Relaxed crystal structures

BaSrHfZrO6 (F-43m), relaxed in r2SCAN:
{"group": "F-43m", "cell": {"a": 8.326}, "sites": [["Ba", "4a", 0, 0, 0], ["Sr", "4b", 0.5, 0.5, 0.5], ["Hf", "4c", 0.25, 0.25, 0.25], ["Zr", "4d", 0.75, 0.75, 0.75], ["O", "24g", 0.0009, 0.25, 0.25]]}

BaSrLaBiO6 (P-1), relaxed in r2SCAN:
{"group": "P-1", "cell": {"a": 6.12, "b": 6.2, "c": 8.705, "alpha": 90.3, "beta": 90.54, "gamma": 89.92}, "sites": [["Ba", "2i", 0.0079, 0.5333, 0.75], ["Sr", "2i", 0.4875, 0.0401, 0.7519], ["La", "1a", 0, 0, 0], ["La", "1h", 0.5, 0.5, 0.5], ["Bi", "1b", 0, 0, 0.5], ["Bi", "1e", 0.5, 0.5, 0], ["O", "2i", 0.1003, 0.0134, 0.2669], ["O", "2i", 0.1987, 0.2705, 0.547], ["O", "2i", 0.2244, 0.303, 0.9627], ["O", "2i", 0.2728, 0.8033, 0.5547], ["O", "2i", 0.3138, 0.7807, 0.947], ["O", "2i", 0.4237, 0.5462, 0.234]]}

BaSrPb2O6 (Pmc21), relaxed in r2SCAN:
{"group": "Pmc2_1", "cell": {"a": 8.487, "b": 5.986, "c": 6.029}, "sites": [["Ba", "2a", 0, 0.2421, 0], ["Sr", "2b", 0.5, 0.2564, 0.0709], ["Pb", "4c", 0.2552, 0.2496, 0.5296], ["O", "2a", 0, 0.3142, 0.5371], ["O", "2b", 0.5, 0.1593, 0.4929], ["O", "4c", 0.2187, 0.0413, 0.2378], ["O", "4c", 0.3015, 0.4614, 0.8154]]}

Ba2SrMoO6 (P21/c), relaxed in r2SCAN:
{"group": "P2_1/c", "cell": {"a": 6.102, "b": 6.048, "c": 10.448, "beta": 125.04}, "sites": [["Ba", "4e", 0.2572, 0.0186, 0.7512], ["Sr", "2a", 0, 0, 0], ["Mo", "2d", 0.5, 0, 0.5], ["O", "4e", 0.2116, 0.0118, 0.2812], ["O", "4e", 0.298, 0.7023, 0.0367], ["O", "4e", 0.343, 0.2446, 0.5393]]}

Ba2SrUO6 (P21/c), relaxed in r2SCAN:
{"group": "P2_1/c", "cell": {"a": 6.254, "b": 6.301, "c": 10.81, "beta": 125.09}, "sites": [["Ba", "4e", 0.2578, 0.0336, 0.7491], ["Sr", "2a", 0, 0, 0], ["U", "2d", 0.5, 0, 0.5], ["O", "4e", 0.1845, 0.0302, 0.2732], ["O", "4e", 0.2782, 0.6914, 0.043], ["O", "4e", 0.3634, 0.2343, 0.0524]]}

Ba2SrTeO6 (C2/m), relaxed in r2SCAN:
{"group": "C2/m", "cell": {"a": 10.498, "b": 6.054, "c": 6.127, "beta": 125.22}, "sites": [["Ba", "4i", 0.2482, 0, 0.7448], ["Sr", "2a", 0, 0, 0], ["Te", "2d", 0, 0.5, 0.5], ["O", "4i", 0.2786, 0, 0.2214], ["O", "8j", 0.0307, 0.2746, 0.3108]]}

Ba2SrMoO6 (C2/m), relaxed in r2SCAN:
{"group": "C2/m", "cell": {"a": 10.423, "b": 6.022, "c": 6.134, "beta": 124.99}, "sites": [["Ba", "4i", 0.2476, 0, 0.7405], ["Sr", "2a", 0, 0, 0], ["Mo", "2d", 0, 0.5, 0.5], ["O", "4i", 0.2818, 0, 0.209], ["O", "8j", 0.0408, 0.2747, 0.3238]]}

Ba2SrTeO6 (R-3), relaxed in HSEsol:
{"group": "R-3", "cell": {"a": 6.056, "c": 14.537}, "sites": [["Ba", "6c", 0, 0, 0.2521], ["Sr", "3a", 0, 0, 0], ["Te", "3b", 0, 0, 0.5], ["O", "18f", 0.041, 0.4685, 0.2425]]}
